Relaxed structures from a DFT study of CH2CH adsorbed on Ir(211)

They can include metastable forms and reference structures, such as a clean host or a free molecule. Learned potentials proposed many of the starting structures, and made any amorphous part.

A slab (C2H3Ir72), relaxed in rev-vdW-DF2 with the first 36 atoms held:
77
Lattice="10.5678 0 0 -2.1136 10.3543 0 0 0 25" pbc="T T F"
Ir 9.511 0.863 6
Ir 7.397 2.589 6
Ir 5.284 4.314 6
Ir 3.17 6.04 6
Ir 1.057 7.766 6
Ir -1.057 9.492 6
Ir 3.523 0 6.788
Ir 1.409 1.726 6.788
Ir -0.705 3.451 6.788
Ir 7.75 5.177 6.788
Ir 5.636 6.903 6.788
Ir 3.523 8.629 6.788
Ir 5.988 0.863 7.575
Ir 3.875 2.589 7.575
Ir 1.761 4.314 7.575
Ir -0.352 6.04 7.575
Ir 8.102 7.766 7.575
Ir 5.988 9.492 7.575
Ir 0 0 8.363
Ir 8.454 1.726 8.363
Ir 6.341 3.451 8.363
Ir 4.227 5.177 8.363
Ir 2.114 6.903 8.363
Ir 0 8.629 8.363
Ir 2.466 0.863 9.151
Ir 0.352 2.589 9.151
Ir 8.806 4.314 9.151
Ir 6.693 6.04 9.151
Ir 4.579 7.766 9.151
Ir 2.466 9.492 9.151
Ir 7.045 0 9.938
Ir 4.932 1.726 9.938
Ir 2.818 3.451 9.938
Ir 0.705 5.177 9.938
Ir -1.409 6.903 9.938
Ir 7.045 8.629 9.938
Ir 9.498 0.84 10.719
Ir 7.384 2.569 10.719
Ir 5.267 4.298 10.713
Ir 3.155 6.02 10.718
Ir 1.042 7.747 10.719
Ir -1.074 9.471 10.72
Ir 1.392 1.698 11.459
Ir 9.847 3.425 11.459
Ir 7.726 5.151 11.458
Ir 5.616 6.882 11.454
Ir 3.507 8.604 11.458
Ir 1.391 10.331 11.456
Ir 5.988 0.872 12.272
Ir 3.886 2.6 12.253
Ir 1.775 4.314 12.261
Ir -0.345 6.046 12.255
Ir 8.097 7.782 12.266
Ir 5.976 9.51 12.283
Ir 0.002 0.003 13.145
Ir 8.46 1.732 13.124
Ir 6.337 3.451 13.126
Ir 4.231 5.175 13.143
Ir 2.115 6.902 13.156
Ir 0.002 8.63 13.152
Ir 2.464 0.847 13.78
Ir 0.343 2.58 13.78
Ir 8.804 4.307 13.778
Ir 6.689 6.021 13.779
Ir 4.57 7.728 13.768
Ir 2.443 9.459 13.765
Ir 2.766 3.368 14.501
Ir 0.652 5.103 14.501
Ir 9.102 6.834 14.501
Ir 6.987 8.541 14.504
Ir 4.873 1.663 14.573
Ir 4.921 10.288 14.578
C 6.189 1.302 16.052
H 6.834 2.143 16.343
C 6.388 0.037 16.672
H 3.454 9.677 16.77
H 5.065 10.292 17.424

A slab (C2H3Ir72), relaxed in rev-vdW-DF2 with the first 36 atoms held:
77
Lattice="10.5678 0 0 -2.1136 10.3543 0 0 0 25" pbc="T T F"
Ir 9.511 0.863 6
Ir 7.397 2.589 6
Ir 5.284 4.314 6
Ir 3.17 6.04 6
Ir 1.057 7.766 6
Ir -1.057 9.492 6
Ir 3.523 0 6.788
Ir 1.409 1.726 6.788
Ir -0.705 3.451 6.788
Ir 7.75 5.177 6.788
Ir 5.636 6.903 6.788
Ir 3.523 8.629 6.788
Ir 5.988 0.863 7.575
Ir 3.875 2.589 7.575
Ir 1.761 4.314 7.575
Ir -0.352 6.04 7.575
Ir 8.102 7.766 7.575
Ir 5.988 9.492 7.575
Ir 0 0 8.363
Ir 8.454 1.726 8.363
Ir 6.341 3.451 8.363
Ir 4.227 5.177 8.363
Ir 2.114 6.903 8.363
Ir 0 8.629 8.363
Ir 2.466 0.863 9.151
Ir 0.352 2.589 9.151
Ir 8.806 4.314 9.151
Ir 6.693 6.04 9.151
Ir 4.579 7.766 9.151
Ir 2.466 9.492 9.151
Ir 7.045 0 9.938
Ir 4.932 1.726 9.938
Ir 2.818 3.451 9.938
Ir 0.705 5.177 9.938
Ir -1.409 6.903 9.938
Ir 7.045 8.629 9.938
Ir 9.495 0.845 10.72
Ir 7.38 2.569 10.718
Ir 5.271 4.295 10.715
Ir 3.154 6.022 10.722
Ir 1.037 7.748 10.718
Ir -1.074 9.472 10.717
Ir 1.39 1.703 11.458
Ir 9.843 3.429 11.456
Ir 7.732 5.153 11.454
Ir 5.615 6.873 11.463
Ir 3.5 8.607 11.458
Ir 1.387 10.333 11.455
Ir 5.985 0.877 12.262
Ir 3.882 2.605 12.253
Ir 1.771 4.32 12.271
Ir -0.335 6.033 12.274
Ir 8.114 7.766 12.26
Ir 5.992 9.5 12.255
Ir 6.34 3.458 13.143
Ir 4.227 5.171 13.138
Ir 2.115 6.909 13.121
Ir 0.001 8.641 13.146
Ir 8.452 10.351 13.148
Ir 8.45 1.728 13.153
Ir 2.452 0.856 13.774
Ir 0.316 2.553 13.764
Ir 8.786 4.3 13.776
Ir 6.685 6.029 13.781
Ir 4.569 7.766 13.78
Ir 2.458 9.485 13.779
Ir 4.859 1.666 14.502
Ir 9.095 6.836 14.501
Ir 6.987 8.556 14.499
Ir 4.868 10.289 14.503
Ir 2.756 3.369 14.581
Ir 0.64 5.146 14.575
H 2.522 6.277 16.118
C 1.817 4.197 16.161
C 1.719 5.595 16.413
H 1.278 3.504 16.821
H 1.104 5.942 17.251

A slab (C2H3Ir72), relaxed in rev-vdW-DF2 with the first 36 atoms held:
77
Lattice="10.5678 0 0 -2.1136 10.3543 0 0 0 25" pbc="T T F"
Ir 9.511 0.863 6
Ir 7.397 2.589 6
Ir 5.284 4.314 6
Ir 3.17 6.04 6
Ir 1.057 7.766 6
Ir -1.057 9.492 6
Ir 3.523 0 6.788
Ir 1.409 1.726 6.788
Ir -0.705 3.451 6.788
Ir 7.75 5.177 6.788
Ir 5.636 6.903 6.788
Ir 3.523 8.629 6.788
Ir 5.988 0.863 7.575
Ir 3.875 2.589 7.575
Ir 1.761 4.314 7.575
Ir -0.352 6.04 7.575
Ir 8.102 7.766 7.575
Ir 5.988 9.492 7.575
Ir 0 0 8.363
Ir 8.454 1.726 8.363
Ir 6.341 3.451 8.363
Ir 4.227 5.177 8.363
Ir 2.114 6.903 8.363
Ir 0 8.629 8.363
Ir 2.466 0.863 9.151
Ir 0.352 2.589 9.151
Ir 8.806 4.314 9.151
Ir 6.693 6.04 9.151
Ir 4.579 7.766 9.151
Ir 2.466 9.492 9.151
Ir 7.045 0 9.938
Ir 4.932 1.726 9.938
Ir 2.818 3.451 9.938
Ir 0.705 5.177 9.938
Ir -1.409 6.903 9.938
Ir 7.045 8.629 9.938
Ir 9.498 0.838 10.724
Ir 7.384 2.575 10.71
Ir 5.266 4.292 10.718
Ir 3.156 6.016 10.715
Ir 1.05 7.743 10.708
Ir -1.077 9.474 10.716
Ir 1.371 1.681 11.476
Ir 9.841 3.424 11.453
Ir 7.729 5.159 11.456
Ir 5.616 6.874 11.463
Ir 3.511 8.601 11.454
Ir 1.384 10.328 11.454
Ir 6.003 0.874 12.248
Ir 3.875 2.594 12.258
Ir 1.766 4.319 12.257
Ir -0.355 6.062 12.255
Ir 8.103 7.771 12.253
Ir 5.995 9.492 12.255
Ir 8.463 1.726 13.125
Ir 6.353 3.436 13.141
Ir 4.234 5.18 13.144
Ir 2.101 6.902 13.134
Ir 0.022 8.644 13.08
Ir 0.04 0.023 13.376
Ir 2.508 0.87 13.79
Ir 0.337 2.62 13.784
Ir 8.792 4.326 13.778
Ir 6.666 5.981 13.778
Ir 4.553 7.745 13.777
Ir 2.469 9.478 13.777
Ir 4.899 1.659 14.5
Ir 2.767 3.404 14.504
Ir 0.645 5.118 14.498
Ir 6.918 8.532 14.543
Ir 4.856 10.282 14.494
Ir 9.138 6.821 14.552
C 8.26 9.921 15.351
H -0.807 8.345 15.651
C 8.673 8.646 15.905
H 10.032 0.356 16.029
H 8.452 8.446 16.96

A slab (C2H3Ir72), relaxed in rev-vdW-DF2 with the first 36 atoms held:
77
Lattice="10.5678 0 0 -2.1136 10.3543 0 0 0 25" pbc="T T F"
Ir 9.511 0.863 6
Ir 7.397 2.589 6
Ir 5.284 4.314 6
Ir 3.17 6.04 6
Ir 1.057 7.766 6
Ir -1.057 9.492 6
Ir 3.523 0 6.788
Ir 1.409 1.726 6.788
Ir -0.705 3.451 6.788
Ir 7.75 5.177 6.788
Ir 5.636 6.903 6.788
Ir 3.523 8.629 6.788
Ir 5.988 0.863 7.575
Ir 3.875 2.589 7.575
Ir 1.761 4.314 7.575
Ir -0.352 6.04 7.575
Ir 8.102 7.766 7.575
Ir 5.988 9.492 7.575
Ir 0 0 8.363
Ir 8.454 1.726 8.363
Ir 6.341 3.451 8.363
Ir 4.227 5.177 8.363
Ir 2.114 6.903 8.363
Ir 0 8.629 8.363
Ir 2.466 0.863 9.151
Ir 0.352 2.589 9.151
Ir 8.806 4.314 9.151
Ir 6.693 6.04 9.151
Ir 4.579 7.766 9.151
Ir 2.466 9.492 9.151
Ir 7.045 0 9.938
Ir 4.932 1.726 9.938
Ir 2.818 3.451 9.938
Ir 0.705 5.177 9.938
Ir -1.409 6.903 9.938
Ir 7.045 8.629 9.938
Ir 9.495 0.844 10.719
Ir 7.381 2.57 10.718
Ir 5.271 4.294 10.713
Ir 3.154 6.023 10.719
Ir 1.037 7.749 10.719
Ir -1.073 9.47 10.72
Ir 1.39 1.703 11.456
Ir 9.842 3.431 11.457
Ir 7.734 5.153 11.454
Ir 5.615 6.874 11.458
Ir 3.5 8.607 11.459
Ir 1.385 10.332 11.459
Ir 5.985 0.876 12.261
Ir 3.884 2.602 12.253
Ir 1.77 4.316 12.272
Ir -0.331 6.032 12.283
Ir 8.119 7.764 12.266
Ir 5.993 9.499 12.255
Ir 6.337 3.455 13.143
Ir 4.227 5.174 13.126
Ir 2.118 6.91 13.123
Ir 0.002 8.631 13.145
Ir 0.001 0.001 13.152
Ir 8.453 1.727 13.156
Ir 2.45 0.858 13.78
Ir 0.325 2.559 13.765
Ir 8.772 4.297 13.768
Ir 6.676 6.032 13.779
Ir 4.573 7.762 13.778
Ir 2.459 9.48 13.78
Ir 4.86 1.657 14.501
Ir 9.084 6.828 14.504
Ir 6.99 8.559 14.501
Ir 4.869 10.289 14.501
Ir 2.768 3.381 14.573
Ir 0.641 5.153 14.577
C 2.149 4.596 16.053
H 2.844 5.397 16.343
C 0.869 4.538 16.67
H 0.331 3.592 16.767
H 0.612 5.291 17.423
